Relaxed structures: amorphous Ta74Mg19Al7 oxide

A learned potential made each cell by melting and quenching, and DFT then relaxed it at 0 K.

A cell of the glass, with its volume free (Al2Mg6O69Ta24), relaxed in r2SCAN+rVV10:
101
Lattice="11.1205 0 0 0 11.1205 0 0 0 11.1205" pbc="T T T"
O 2.597 0.764 0.018
Ta 4.628 0.539 0.185
Ta 10.121 0.633 0.191
O 5.165 7.463 0.483
O 10.172 2.396 0.732
O 11.089 4.996 0.776
O 3.965 10.047 1.128
Ta 9.456 6.399 1.195
O 7.866 7.384 1.347
O 0.33 11.026 1.335
O 8.77 10.945 1.364
Ta 2.082 10.112 1.467
O 4.082 2.207 1.6
Ta 2.978 3.652 1.666
O 4.04 5.255 1.715
O 5.87 0.646 1.792
Ta 6.062 7.773 2.061
O 1.267 3.023 2.246
O 9.002 4.749 2.25
Ta 10.553 3.505 2.356
O 1.905 8.597 2.512
Ta 7.415 0.01 2.638
O 10.468 7.082 2.585
O 6.645 9.403 2.793
Mg 5.534 2.299 2.933
O 7.531 2.005 3.024
O 6.282 6.156 2.983
O 2.684 0.076 3.126
O 4.464 7.683 3.263
O 10.148 2.128 3.555
O 3.154 4.044 3.648
Ta 4.475 5.536 3.711
O 0.097 4.776 3.781
Mg 7.596 5.004 3.77
O 5.768 3.984 3.887
Al 2.856 8.145 3.908
Ta 10.416 6.476 4.472
O 7.704 0.059 4.557
O 4.665 1.545 4.563
O 2.808 6.505 4.605
O 8.642 6.538 4.567
Ta 8.54 2.073 4.715
Mg 1.597 3.78 4.805
Ta 3.26 0.351 4.862
O 8.515 3.85 4.959
O 0.059 8.166 5.044
O 2.524 9.436 5.134
O 1.968 1.563 5.496
O 4.899 5.458 5.645
Mg 5.362 3.215 5.76
O 9.642 1.458 6.207
O 0.289 3.264 6.186
O 7.198 2.057 6.286
O 10.83 5.777 6.258
O 4.589 10.718 6.263
Mg 6.648 0 6.365
O 2.504 4.455 6.429
Ta 1.003 8.924 6.492
O 0.395 10.773 6.452
Ta 3.327 6.127 6.655
O 4.357 7.912 6.738
Ta 0.459 1.468 6.917
O 1.837 7.295 7.001
O 4.656 2.959 7.56
Ta 10.738 4.473 7.575
O 8.455 10.972 7.588
O 8.888 4.471 7.775
Ta 4.381 9.454 7.757
Ta 8.466 1.727 7.895
O 10.785 8.611 7.9
O 2.362 9.758 7.911
O 6.307 9.53 8.01
Mg 2.867 3.408 8.111
O 1.846 1.457 8.237
O 10.323 2.375 8.302
O 6.506 0.916 8.371
O 3.624 5.617 8.506
O 8.246 6.855 8.533
Al 5.667 2.378 8.808
O 1.145 4.122 8.829
O 7.252 3.197 8.956
O 10.841 5.988 8.989
Ta 7.651 5.112 9.24
Ta 9.769 7.74 9.177
O 4.287 8.161 9.288
Ta 7.417 10.459 9.325
O 4.031 10.836 9.397
Ta 2.018 10.922 9.548
O 5.899 5.594 9.735
O 0.105 0.194 9.807
O 8.614 0.892 9.879
O 8.748 9.208 9.872
Ta 4.236 6.602 10.136
O 4.967 2.141 10.352
Ta 1.05 5.32 10.386
O 2.352 6.627 10.68
O 6.206 10.583 10.719
O 8.599 5.216 10.767
O 1.772 9.467 10.75
O 2.345 4.017 11.012
O 10.417 7.411 10.959

A cell of the glass, with its volume free (Al2Mg6O69Ta24), relaxed in r2SCAN+rVV10:
101
Lattice="11.0874 0 0 0 11.0874 0 0 0 11.0874" pbc="T T T"
O 4.825 1.295 0.017
Ta 1.046 10.659 0.103
Ta 8.653 3.31 0.208
O 1.105 6.634 0.513
Ta 7.938 8.856 0.545
O 9.618 7.942 0.577
O 2.803 10.647 0.592
Ta 4.871 10.624 0.598
O 4.66 7.251 0.659
O 6.733 10.38 0.651
O 0.21 1.113 0.964
Ta 0.91 2.882 1.161
O 4.756 3.472 1.584
O 8.779 4.821 1.586
Ta 4.668 5.556 1.571
O 0.331 9.609 1.556
O 8.077 2.245 1.721
O 0.285 4.436 2.034
O 7.385 8.3 2.234
Mg 1.374 6.059 2.371
O 4.827 10.47 2.524
O 1.93 2.405 2.64
O 3.156 5.23 2.583
O 6.123 5.771 2.657
O 9.332 10.765 2.816
Ta 9.563 4.741 3.225
Ta 8.687 1.333 3.291
O 10.053 2.822 3.255
Mg 3.451 3.338 3.444
Ta 0.092 10.021 3.356
Al 6.714 7.263 3.502
O 6.862 0.993 3.67
O 10.867 6.023 3.724
O 4.902 7.8 3.735
O 1.978 9.614 3.662
O 0.467 0.623 4.033
O 8.243 6.198 3.982
O 1.97 7.116 3.967
Ta 5.249 0.183 4.199
O 4.034 1.533 4.184
Mg 0.675 2.533 4.312
O 10.428 8.623 4.376
Mg 2.396 0.249 4.545
Ta 3.369 8.316 4.605
O 8.755 4.153 5.038
O 2.28 3.543 5.067
O 3.964 10.104 5.107
O 8.959 1.531 5.215
Ta 0.377 7.182 5.187
O 7.074 7.846 5.297
Ta 8.093 5.866 5.916
O 11.08 3.186 6.06
O 1.318 8.589 6.078
O 6.12 11.048 6.073
O 1.694 0.44 6.304
O 6.374 5.216 6.279
O 10.018 6.522 6.343
O 3.652 7.58 6.324
O 1.438 5.992 6.403
O 5.315 2.828 6.574
Ta 9.257 2.752 6.629
Ta 1.729 4.035 6.809
Ta 7.149 8.709 7.029
O 8.877 4.611 7.447
O 3.475 4.806 7.438
Ta 5.847 1.218 7.459
O 7.646 2.032 7.522
O 8.41 10.023 7.468
O 7.946 7.118 7.612
Ta 5.23 4.448 7.696
Ta 2.225 7.825 7.675
Ta 2.274 0.462 7.983
O 10.014 1.583 8.037
O 2.06 2.497 7.956
Al 10.413 5.766 8.015
O 4.12 0.666 8.072
O 5.727 8.563 8.165
O 2.385 9.597 8.235
O 0.4 4.401 8.252
O 0.598 7.13 8.519
O 5.813 5.934 8.821
Ta 8.518 0.37 8.95
O 6.621 0.272 8.97
Mg 0.33 2.606 9.13
O 5.178 3.085 9.108
O 3.352 7.161 9.093
Mg 7.763 6.027 9.413
O 1.08 0.689 9.546
O 9.705 6.2 9.597
Ta 5.019 7.535 9.844
O 0.553 9.162 10.133
O 8.507 1.733 10.245
O 8.879 10.132 10.233
O 4.659 9.368 10.303
O 7.493 4.325 10.356
Ta 11.002 7.397 10.485
O 7.055 7.678 10.468
O 4.411 5.002 10.75
Ta 4.254 3.124 10.849
O 10.546 3.347 10.835
O 2.335 3.028 10.953

A cell of the glass, with its volume free (Al3Mg6O68Ta23), relaxed in r2SCAN+rVV10:
100
Lattice="10.8785 0 0 0 10.8785 0 0 0 10.8785" pbc="T T T"
Mg 1.603 3.569 0.003
O 6.233 3.961 0.03
O 1.46 7.419 0.082
O 2.272 10.28 0.192
O 5.355 9.826 0.436
O 8.178 1.816 0.472
O 2.976 4.849 0.488
O 7.065 6.971 0.629
Ta 0.541 9.287 0.725
Ta 6.977 10.717 0.669
O 2.873 1.963 0.772
O 10.802 0.304 0.934
O 8.328 4.463 0.882
O 4 7.578 0.956
O 10.686 3.332 1.104
Al 8.356 8.076 1.253
Mg 3.647 9.418 1.407
Ta 2.752 6.302 1.52
O 5.858 1.424 1.574
Ta 9.644 1.643 1.653
Ta 6.826 3.237 1.666
Ta 10.05 5.169 1.718
O 9.994 8.764 1.768
O 0.873 5.82 2.047
O 1.79 8.593 2.232
O 7.09 9.035 2.157
O 8.439 0.104 2.274
Ta 3.965 1.889 2.304
O 8.841 6.666 2.298
O 4.941 3.546 2.465
O 3.828 10.859 2.739
O 8.271 2.567 2.823
O 6.874 4.746 3.061
O 3.66 5.882 3.1
O 10.697 1.968 3.524
O 9.538 4.77 3.534
O 2.662 2.39 3.662
Al 5.16 5.148 3.661
Ta 7.9 9.728 3.757
Ta 8.029 6.155 4
O 0.806 10.418 4.105
Ta 1.534 8.693 4.163
O 3.499 8.81 4.216
O 4.999 1.488 4.331
O 6.15 6.589 4.336
O 8.497 8.067 4.321
Mg 9.215 3.066 4.403
O 6.161 9.784 4.524
Ta 4.354 10.486 4.678
Ta 1.095 1.332 4.792
O 0.358 7.394 4.763
O 8.783 0.112 4.861
O 4.664 4.218 5.112
O 2.844 0.573 5.415
Ta 3.883 2.617 5.494
Mg 5.544 7.97 5.603
O 8.553 5.593 5.75
O 8.464 2.654 6.112
O 1.991 2.883 6.098
O 10.833 1.14 6.212
O 1.791 8.725 6.176
O 4.478 9.692 6.497
O 1.341 5.564 6.584
O 4.022 7.134 6.612
Al 0.7 7.23 6.576
O 7.225 8.085 6.643
Ta 9.003 0.438 6.74
O 7.05 0.404 6.99
O 4.652 1.936 7.027
O 6.29 5.668 7.25
Ta 8.059 6.661 7.352
O 9.437 9.736 7.454
O 10.586 3.676 7.57
Ta 1.558 4.112 7.647
Ta 3.148 8.795 7.63
O 10.108 7.019 7.697
Ta 8.774 3.218 7.845
O 3.482 4.549 8.001
Ta 4.662 6.026 8.05
O 1.662 7.542 8.236
Ta 6.027 1.294 8.305
O 9.214 1.511 8.435
O 6.864 2.897 8.447
O 2.566 10.427 8.43
O 8.407 4.93 8.747
O 4.288 7.93 8.917
O 7.805 7.3 9.144
Mg 8.822 9.054 9.128
O 1.762 2.388 9.214
O 1.042 5.046 9.381
O 4.46 1.179 9.538
Ta 0.341 6.842 9.555
O 6.89 0.306 9.682
O 5.556 5.971 9.748
Ta 2.697 0.863 9.837
O 10.636 8.815 9.917
Ta 7.371 5.512 10.367
Mg 5.446 7.86 10.614
O 9.836 6.24 10.828
O 8.185 9.378 10.876

A cell of the glass, with its volume free (Al2Mg6O69Ta24), relaxed in r2SCAN+rVV10:
101
Lattice="10.8345 0 0 0 10.8345 0 0 0 10.8345" pbc="T T T"
O 6.102 1.142 0.104
O 8.476 9.138 0.054
O 9.514 1.069 0.171
O 5.848 3.734 0.36
Ta 2.018 2.646 0.538
O 0.714 3.942 0.621
Ta 1.816 7.521 0.956
O 1.544 9.722 1.033
O 3.476 3.77 1.11
Mg 10.292 5.38 1.067
O 10.822 7.413 1.194
Ta 4.869 0.53 1.377
O 3.16 1.267 1.644
O 6.725 7.74 1.657
O 0.767 1.554 1.755
O 3.371 8.174 1.892
Mg 9.118 8.16 2.028
Ta 9.708 1.334 2.09
Ta 5.251 3.949 2.155
O 7.814 0.814 2.43
O 9.364 3.155 2.362
O 5.304 9.898 2.408
O 5.555 2.03 2.536
O 4.727 5.845 2.49
O 9.177 5.877 2.541
O 1.866 6.048 2.513
O 9.936 10.096 2.472
Mg 1.809 0.046 2.669
Ta 5.096 7.894 2.731
O 6.909 4.438 2.816
Ta 8.647 4.534 3.687
O 3.917 3.687 3.753
Ta 3.07 5.554 3.796
Ta 6.917 1.3 4.017
O 8.919 8.371 4.044
O 10.039 1.119 4.095
O 3.057 0.239 4.212
O 1.069 9.56 4.25
O 3.712 7.235 4.345
O 5.964 8.193 4.288
Ta 10.053 9.962 4.424
O 1.621 2.289 4.505
O 7.624 2.86 4.595
O 5.263 1.352 4.949
O 10.224 3.899 4.898
Ta 3.469 2.076 5.013
O 8.1 5.766 5.033
O 7.827 0.114 5.269
O 2.049 5.11 5.283
O 5.19 5.511 5.613
Ta 0.033 2.226 5.667
O 10.519 6.551 5.672
Ta 2.383 10.097 5.812
Ta 8.634 7.388 5.887
Ta 5.058 7.449 6.017
O 3.924 9.104 5.965
O 9.773 9.003 6.122
O 0.344 0.249 6.202
O 3.942 3.22 6.513
Ta 0.511 5.14 6.485
O 6.849 7.82 6.542
O 2.879 0.95 6.609
O 9.23 1.918 6.715
O 1.074 3.086 6.982
Ta 5.635 4.251 7.03
Ta 7.704 0.896 7.107
O 1.365 8.928 7.062
O 5.988 10.703 7.296
O 6.605 2.575 7.369
Al 10.662 9.813 7.428
O 9.825 4.497 7.46
O 7.119 5.236 7.538
O 4.189 7.049 7.604
O 9.043 7.044 7.749
O 8.893 10.327 7.883
O 1.389 5.814 8.048
Mg 2.804 2.422 8.089
Mg 2.39 7.579 8.114
O 3.254 9.967 8.46
Ta 8.732 5.376 8.72
O 5.1 4.18 8.834
Ta 4.964 10.598 8.852
O 4.643 1.647 8.967
O 7.609 1.043 9.13
O 0.067 10.149 9.241
O 7.916 3.703 9.526
Ta 6.362 2.678 9.643
O 2.4 3.689 9.567
O 6.118 9.238 9.598
Al 1.171 4.991 9.706
O 1.862 1.272 9.938
O 10.287 5.41 9.912
O 1.927 8.26 9.897
Ta 9.008 10.55 9.858
O 7.863 6.456 10.141
Ta 2.023 10.177 10.122
Mg 3.979 5.009 10.297
O 5.057 6.679 10.518
Ta 6.562 7.664 10.586
O 2.253 6.015 10.704
O 3.95 10.391 10.753

A cell of the glass, with its volume free (Al2Mg6O69Ta24), relaxed in r2SCAN+rVV10:
101
Lattice="10.7663 0 0 0 10.7663 0 0 0 10.7663" pbc="T T T"
O 5.4 9.253 0.088
O 1.459 1.925 0.276
O 2.741 8.384 0.447
Al 1.494 3.658 0.599
O 3.1 4.344 0.75
O 0.505 9.795 0.765
Mg 10.6 0.901 0.905
O 9.108 4.6 0.863
O 6.473 6.96 1.063
Ta 3.879 9.743 1.187
O 6.129 4.43 1.333
Ta 7.805 2.996 1.519
O 10.305 6.508 1.646
Ta 0.823 8.09 1.568
O 7.839 9.267 1.568
O 9.328 2.036 2.025
O 6.337 2.009 2.24
O 0.947 4.206 2.181
O 3.635 0.462 2.495
O 2.066 6.819 2.475
O 4.828 8.72 2.5
O 4.546 6.135 2.591
Mg 2.839 4.913 2.738
O 2.273 9.175 2.724
Ta 10.01 4.831 2.784
Ta 6.5 5.858 2.754
O 8.027 4.416 2.968
O 3.791 3.274 3.093
O 10.339 8.549 3.054
O 7.779 7.139 3.289
Ta 8.533 8.98 3.289
Ta 4.828 1.855 3.443
O 0.788 0.878 3.459
Ta 3.562 7.623 3.476
O 8.99 10.758 3.722
O 5.751 0.114 4.106
O 10.318 3.415 4.096
Ta 2.233 10.651 4.126
O 10.111 5.944 4.342
Ta 9.873 1.599 4.362
O 6.116 5.149 4.492
O 3.002 6.075 4.647
O 5.333 7.541 4.697
O 8.093 2.213 4.831
O 3.591 9.175 4.832
O 3.316 1.167 4.934
O 5.558 2.589 5.06
O 7.499 9.068 5.081
Ta 5.607 9.462 5.195
O 1.148 9.857 5.528
O 10.278 1.283 6.143
Ta 5.611 6.149 6.089
Ta 7.093 3.022 6.176
Ta 10.008 5.767 6.228
O 1.017 7.056 6.206
O 3.34 3.933 6.325
O 8.548 4.576 6.4
Ta 2.516 5.524 6.413
Mg 3.997 2.118 6.514
O 9.45 7.618 6.534
O 0.72 4.567 6.626
Ta 0.315 8.751 6.817
O 6.173 4.574 6.955
O 6.909 7.035 7.033
O 5.671 9.925 7.009
O 4.036 6.561 7.058
Mg 7.893 8.77 7.195
O 5.714 2.226 7.423
O 9.644 9.847 7.65
O 8.016 2.091 7.71
O 3.791 0.72 8.063
Ta 9.832 1.295 8.143
Mg 7.53 5.486 8.234
O 1.983 5.837 8.399
O 1.026 0.609 8.513
O 10.399 2.962 8.465
Al 0.749 4.357 8.529
O 9.988 5.682 8.452
O 1.144 8.571 8.476
O 2.22 3.179 8.728
O 3.738 8.654 8.725
Ta 5.034 10.042 8.928
O 6.864 8.907 8.991
Ta 6.29 2.413 9.213
Ta 2.45 1.452 9.332
O 6.199 4.439 9.382
Ta 2.597 7.331 9.47
O 6.192 0.62 9.669
Mg 10.475 9.548 9.694
O 9.606 0.586 9.888
O 7.951 6.38 9.894
O 4.113 6.286 10.03
O 4.588 2.76 10.119
O 0.513 4.614 10.292
O 3.606 0.126 10.408
Ta 9.817 6.046 10.436
O 7.756 2.626 10.467
O 0.887 7.12 10.535
O 9.344 8.125 10.517
Ta 4.802 4.646 10.721
Ta 7.353 8.174 10.733

A cell of the glass, with its volume free (Al3Mg6O68Ta23), relaxed in r2SCAN+rVV10:
100
Lattice="10.9669 0 0 0 10.9669 0 0 0 10.9669" pbc="T T T"
O 10.833 2.077 0.033
O 2.317 3.369 0.035
O 0.029 10.175 0.023
O 9.826 7.554 0.062
O 2.94 9.258 0.128
O 5.185 3.674 0.202
Mg 4.725 8.248 0.169
O 4.227 1.423 0.273
O 8.427 1.817 0.69
O 2.03 0.491 0.908
Al 1.385 2.163 0.929
O 8.158 10.079 0.862
Ta 6.322 5.174 1
O 8.088 4.182 1.089
O 4.74 6.375 1.119
Ta 10.809 6.211 1.275
O 1.07 7.777 1.309
Ta 1.355 9.637 1.548
Ta 4.806 2.31 1.887
O 5.754 9.039 1.895
O 1.228 5.258 1.97
Mg 3.116 5.556 2.074
O 6.305 0.985 2.183
Ta 7.95 2.413 2.432
O 6.268 3.507 2.435
O 3.702 3.725 2.447
O 6.92 6.194 2.52
Ta 7.161 10.115 2.546
O 1.224 2.425 2.65
O 9.629 6.241 2.696
O 2.796 9.868 2.856
O 8.669 0.621 3.028
O 9.54 3.255 3.04
Mg 5.354 7.427 2.991
O 8.371 8.637 3.034
O 0.254 9.797 3.03
O 3.96 1.427 3.429
O 3.611 6.822 3.545
Ta 8.206 6.962 3.891
Ta 0.139 2.866 4.089
Mg 3.316 3.248 4.34
Ta 3.392 10.792 4.386
O 7.369 2.346 4.49
O 7.101 10.346 4.518
O 6.522 7.615 4.635
O 4.632 9.519 4.716
O 10.363 1.373 4.792
Al 0.509 9.47 4.767
O 2.292 4.967 4.862
Ta 8.785 0.218 5.016
O 7.829 5.164 4.986
O 4.967 3.996 5.059
O 1.346 7.937 5.065
O 10.768 4.426 5.249
Ta 2.809 6.818 5.227
O 9.432 6.936 5.4
O 9.868 9.755 5.406
O 1.758 10.603 5.39
O 1.665 2.648 5.453
Ta 6.677 3.714 5.562
Al 5.682 8.586 5.893
O 3.721 1.061 6.056
O 4.274 7.476 6.281
Ta 9.389 5.315 6.447
Ta 1.464 4.328 6.638
O 8.444 0.944 6.702
O 8.411 3.663 6.86
O 6.197 2.598 7.119
O 2.447 5.899 7.083
O 5.473 10.035 7.059
Mg 5.216 0.966 7.278
O 6.875 8.156 7.275
Ta 2.316 1.052 7.429
O 6.077 5.498 7.543
O 0.431 0.724 7.567
O 10.913 4.88 7.609
O 2.226 3.058 7.882
O 8.772 6.215 8.018
Mg 4.202 6.378 7.959
Ta 7.811 2.118 8.098
O 2.937 10.423 8.32
Ta 7.03 6.65 8.574
O 6.871 0.543 8.737
O 4.063 1.638 8.726
Ta 6.264 9.565 8.7
O 9.643 2.168 8.937
O 9.56 10.344 9.029
O 3.88 4.923 9.182
O 5.27 7.747 9.176
Ta 10.834 0.726 9.412
O 7.708 3.476 9.487
O 7.729 8.581 9.55
O 1.783 1.116 9.559
Ta 3.74 3.271 9.834
O 5.096 10.104 10.11
Ta 3.301 10.933 10.254
O 6.961 6.014 10.437
Ta 9.243 9.232 10.607
Ta 9.213 3.314 10.691
O 10.316 4.844 10.914
